Relaxed structures from a DFT study of NH2N adsorbed on Ru(10-11)

They can include metastable forms and reference structures, such as a clean host or a free molecule. Learned potentials proposed many of the starting structures, and made any amorphous part.

A slab (H2N2Ru56), relaxed in rev-vdW-DF2 with the first 28 atoms held:
60
Lattice="9.7555 0 0 -4.8777 9.4871 0 0 0 22.5" pbc="T T F"
Ru 3.493 0 6
Ru 8.371 1.355 6
Ru 3.493 2.711 6
Ru -1.385 4.066 6
Ru 3.493 5.421 6
Ru -1.385 6.777 6
Ru 3.493 8.132 6
Ru 0.866 0 6.343
Ru 5.743 1.355 6.343
Ru 0.866 2.711 6.343
Ru 5.744 4.066 6.343
Ru 0.866 5.421 6.343
Ru 5.744 6.777 6.343
Ru 0.866 8.132 6.343
Ru 7.241 0 8.058
Ru 2.363 1.355 8.058
Ru 7.241 2.711 8.058
Ru 2.363 4.066 8.058
Ru -2.515 5.421 8.058
Ru 2.363 6.777 8.058
Ru -2.515 8.132 8.058
Ru 4.614 0 8.401
Ru -0.264 1.355 8.401
Ru 4.614 2.711 8.401
Ru -0.264 4.066 8.401
Ru 4.614 5.421 8.401
Ru -0.264 6.777 8.401
Ru 4.614 8.132 8.401
Ru 1.229 0.009 10.148
Ru 1.226 2.715 10.141
Ru 6.099 4.071 10.145
Ru 1.224 8.141 10.144
Ru 6.113 1.362 10.154
Ru 1.217 5.428 10.153
Ru 6.097 6.785 10.155
Ru 3.475 1.361 10.445
Ru -1.402 2.725 10.479
Ru 3.471 4.068 10.495
Ru -1.408 5.43 10.489
Ru 3.472 6.779 10.491
Ru -1.407 8.138 10.493
Ru 3.474 9.485 10.477
Ru 0.122 1.358 12.125
Ru 0.136 4.062 12.148
Ru 5.005 5.433 12.145
Ru 0.13 6.782 12.144
Ru 5.014 8.147 12.146
Ru 5.003 0.029 12.187
Ru 5.002 2.699 12.193
Ru 7.264 1.364 12.434
Ru 7.206 4.067 12.426
Ru 2.331 5.428 12.426
Ru -2.545 6.777 12.431
Ru 2.33 8.148 12.426
Ru 2.355 2.741 12.477
Ru -2.518 9.468 12.485
N 3.715 1.355 13.351
N 3.746 1.307 14.754
H 4.372 0.563 15.081
H 4.016 2.215 15.149

A slab (H2N2Ru56), relaxed in rev-vdW-DF2 with the first 28 atoms held:
60
Lattice="9.7555 0 0 -4.8777 9.4871 0 0 0 22.5" pbc="T T F"
Ru 3.493 0 6
Ru 8.371 1.355 6
Ru 3.493 2.711 6
Ru -1.385 4.066 6
Ru 3.493 5.421 6
Ru -1.385 6.777 6
Ru 3.493 8.132 6
Ru 0.866 0 6.343
Ru 5.743 1.355 6.343
Ru 0.866 2.711 6.343
Ru 5.744 4.066 6.343
Ru 0.866 5.421 6.343
Ru 5.744 6.777 6.343
Ru 0.866 8.132 6.343
Ru 7.241 0 8.058
Ru 2.363 1.355 8.058
Ru 7.241 2.711 8.058
Ru 2.363 4.066 8.058
Ru -2.515 5.421 8.058
Ru 2.363 6.777 8.058
Ru -2.515 8.132 8.058
Ru 4.614 0 8.401
Ru -0.264 1.355 8.401
Ru 4.614 2.711 8.401
Ru -0.264 4.066 8.401
Ru 4.614 5.421 8.401
Ru -0.264 6.777 8.401
Ru 4.614 8.132 8.401
Ru 1.229 0.009 10.147
Ru 1.226 2.715 10.142
Ru 6.099 4.071 10.145
Ru 1.224 8.141 10.144
Ru 6.113 1.362 10.155
Ru 1.217 5.428 10.153
Ru 6.097 6.785 10.155
Ru 3.475 1.361 10.445
Ru -1.402 2.725 10.479
Ru 3.471 4.068 10.495
Ru -1.408 5.43 10.489
Ru 3.471 6.779 10.491
Ru -1.407 8.138 10.493
Ru 3.474 9.485 10.477
Ru 0.122 1.358 12.125
Ru 0.136 4.062 12.148
Ru 5.005 5.433 12.145
Ru 0.13 6.782 12.144
Ru 5.014 8.147 12.146
Ru 5.003 0.029 12.187
Ru 5.003 2.699 12.193
Ru 7.264 1.364 12.434
Ru 7.206 4.067 12.426
Ru 2.331 5.428 12.426
Ru -2.545 6.777 12.431
Ru 2.33 8.148 12.426
Ru 2.355 2.741 12.477
Ru -2.519 9.468 12.485
N 3.715 1.355 13.351
N 3.749 1.31 14.754
H 4.369 0.561 15.081
H 4.03 2.216 15.145

A slab (H2N2Ru56), relaxed in rev-vdW-DF2 with the first 28 atoms held:
60
Lattice="9.7555 0 0 -4.8777 9.4871 0 0 0 22.5" pbc="T T F"
Ru 3.493 0 6
Ru 8.371 1.355 6
Ru 3.493 2.711 6
Ru -1.385 4.066 6
Ru 3.493 5.421 6
Ru -1.385 6.777 6
Ru 3.493 8.132 6
Ru 0.866 0 6.343
Ru 5.743 1.355 6.343
Ru 0.866 2.711 6.343
Ru 5.744 4.066 6.343
Ru 0.866 5.421 6.343
Ru 5.744 6.777 6.343
Ru 0.866 8.132 6.343
Ru 7.241 0 8.058
Ru 2.363 1.355 8.058
Ru 7.241 2.711 8.058
Ru 2.363 4.066 8.058
Ru -2.515 5.421 8.058
Ru 2.363 6.777 8.058
Ru -2.515 8.132 8.058
Ru 4.614 0 8.401
Ru -0.264 1.355 8.401
Ru 4.614 2.711 8.401
Ru -0.264 4.066 8.401
Ru 4.614 5.421 8.401
Ru -0.264 6.777 8.401
Ru 4.614 8.132 8.401
Ru 1.228 0.006 10.144
Ru 6.105 1.361 10.15
Ru 1.239 2.716 10.149
Ru 6.103 4.072 10.149
Ru 1.223 5.432 10.148
Ru 6.09 6.781 10.148
Ru 1.216 8.141 10.152
Ru 8.354 0.008 10.489
Ru 3.473 1.349 10.471
Ru -1.395 2.713 10.49
Ru 3.464 4.075 10.481
Ru -1.401 5.425 10.482
Ru 3.479 6.783 10.497
Ru -1.399 8.131 10.494
Ru 4.998 0.007 12.149
Ru 5.001 2.71 12.137
Ru 0.131 1.36 12.2
Ru 0.117 4.074 12.19
Ru 4.998 5.422 12.152
Ru 0.128 6.785 12.152
Ru 5.008 8.142 12.151
Ru 7.198 1.361 12.429
Ru 7.194 4.073 12.423
Ru 2.362 5.491 12.427
Ru -2.542 6.767 12.425
Ru 2.337 8.152 12.428
Ru -2.514 9.436 12.422
Ru 2.395 2.721 12.476
N 0.721 2.764 13.59
N 0.61 2.791 14.954
H -0.29 3.178 15.256
H 0.802 1.875 15.372

A slab (H2N2Ru56), relaxed in rev-vdW-DF2 with the first 28 atoms held:
60
Lattice="9.7555 0 0 -4.8777 9.4871 0 0 0 22.5" pbc="T T F"
Ru 3.493 0 6
Ru 8.371 1.355 6
Ru 3.493 2.711 6
Ru -1.385 4.066 6
Ru 3.493 5.421 6
Ru -1.385 6.777 6
Ru 3.493 8.132 6
Ru 0.866 0 6.343
Ru 5.743 1.355 6.343
Ru 0.866 2.711 6.343
Ru 5.744 4.066 6.343
Ru 0.866 5.421 6.343
Ru 5.744 6.777 6.343
Ru 0.866 8.132 6.343
Ru 7.241 0 8.058
Ru 2.363 1.355 8.058
Ru 7.241 2.711 8.058
Ru 2.363 4.066 8.058
Ru -2.515 5.421 8.058
Ru 2.363 6.777 8.058
Ru -2.515 8.132 8.058
Ru 4.614 0 8.401
Ru -0.264 1.355 8.401
Ru 4.614 2.711 8.401
Ru -0.264 4.066 8.401
Ru 4.614 5.421 8.401
Ru -0.264 6.777 8.401
Ru 4.614 8.132 8.401
Ru 6.102 4.071 10.146
Ru 6.098 6.782 10.147
Ru 1.231 0.005 10.152
Ru 6.119 1.364 10.175
Ru 1.229 2.728 10.153
Ru 1.218 5.416 10.158
Ru 1.218 8.14 10.161
Ru 3.492 1.356 10.481
Ru -1.395 2.716 10.477
Ru 3.475 4.077 10.475
Ru -1.405 5.414 10.498
Ru 3.465 6.782 10.49
Ru -1.398 8.129 10.487
Ru 3.461 9.485 10.487
Ru 5.029 0.013 12.143
Ru 0.184 1.316 12.096
Ru 4.978 2.713 12.125
Ru 4.999 5.438 12.138
Ru 5.008 8.14 12.14
Ru 0.131 4.043 12.229
Ru 0.138 6.786 12.152
Ru 2.387 2.699 12.43
Ru 2.349 5.422 12.434
Ru -2.544 6.798 12.424
Ru 2.344 8.133 12.435
Ru -2.514 9.479 12.432
Ru 7.302 1.336 12.535
Ru 7.2 4.165 12.481
N 7.803 2.816 13.76
N -0.604 3.168 14.133
H -0.081 2.349 14.491
H -0.632 3.896 14.861

A slab (H2N2Ru56), relaxed in rev-vdW-DF2 with the first 28 atoms held:
60
Lattice="9.7555 0 0 -4.8777 9.4871 0 0 0 22.5" pbc="T T F"
Ru 3.493 0 6
Ru 8.371 1.355 6
Ru 3.493 2.711 6
Ru -1.385 4.066 6
Ru 3.493 5.421 6
Ru -1.385 6.777 6
Ru 3.493 8.132 6
Ru 0.866 0 6.343
Ru 5.743 1.355 6.343
Ru 0.866 2.711 6.343
Ru 5.744 4.066 6.343
Ru 0.866 5.421 6.343
Ru 5.744 6.777 6.343
Ru 0.866 8.132 6.343
Ru 7.241 0 8.058
Ru 2.363 1.355 8.058
Ru 7.241 2.711 8.058
Ru 2.363 4.066 8.058
Ru -2.515 5.421 8.058
Ru 2.363 6.777 8.058
Ru -2.515 8.132 8.058
Ru 4.614 0 8.401
Ru -0.264 1.355 8.401
Ru 4.614 2.711 8.401
Ru -0.264 4.066 8.401
Ru 4.614 5.421 8.401
Ru -0.264 6.777 8.401
Ru 4.614 8.132 8.401
Ru 1.22 0.003 10.148
Ru 6.103 1.362 10.147
Ru 6.101 4.08 10.146
Ru 6.105 6.787 10.148
Ru 1.223 2.719 10.152
Ru 1.235 5.416 10.156
Ru 1.225 8.148 10.152
Ru 8.351 0.009 10.486
Ru 3.471 1.368 10.488
Ru 8.348 2.711 10.486
Ru 3.489 4.055 10.461
Ru -1.381 5.438 10.485
Ru 3.472 6.782 10.475
Ru -1.374 8.132 10.491
Ru 4.984 0.059 12.142
Ru 0.151 1.352 12.145
Ru 5.016 2.733 12.142
Ru 0.098 4.029 12.138
Ru 4.991 5.427 12.139
Ru 5.012 8.144 12.145
Ru 0.119 6.804 12.197
Ru 7.219 1.383 12.419
Ru 2.345 2.726 12.427
Ru 7.217 4.09 12.421
Ru -2.539 6.781 12.415
Ru -2.533 9.48 12.426
Ru 2.367 5.35 12.497
Ru 2.403 8.215 12.54
N 1.5 6.713 13.658
N 1.935 7.647 14.608
H 1.171 8.124 15.098
H 2.672 7.289 15.225
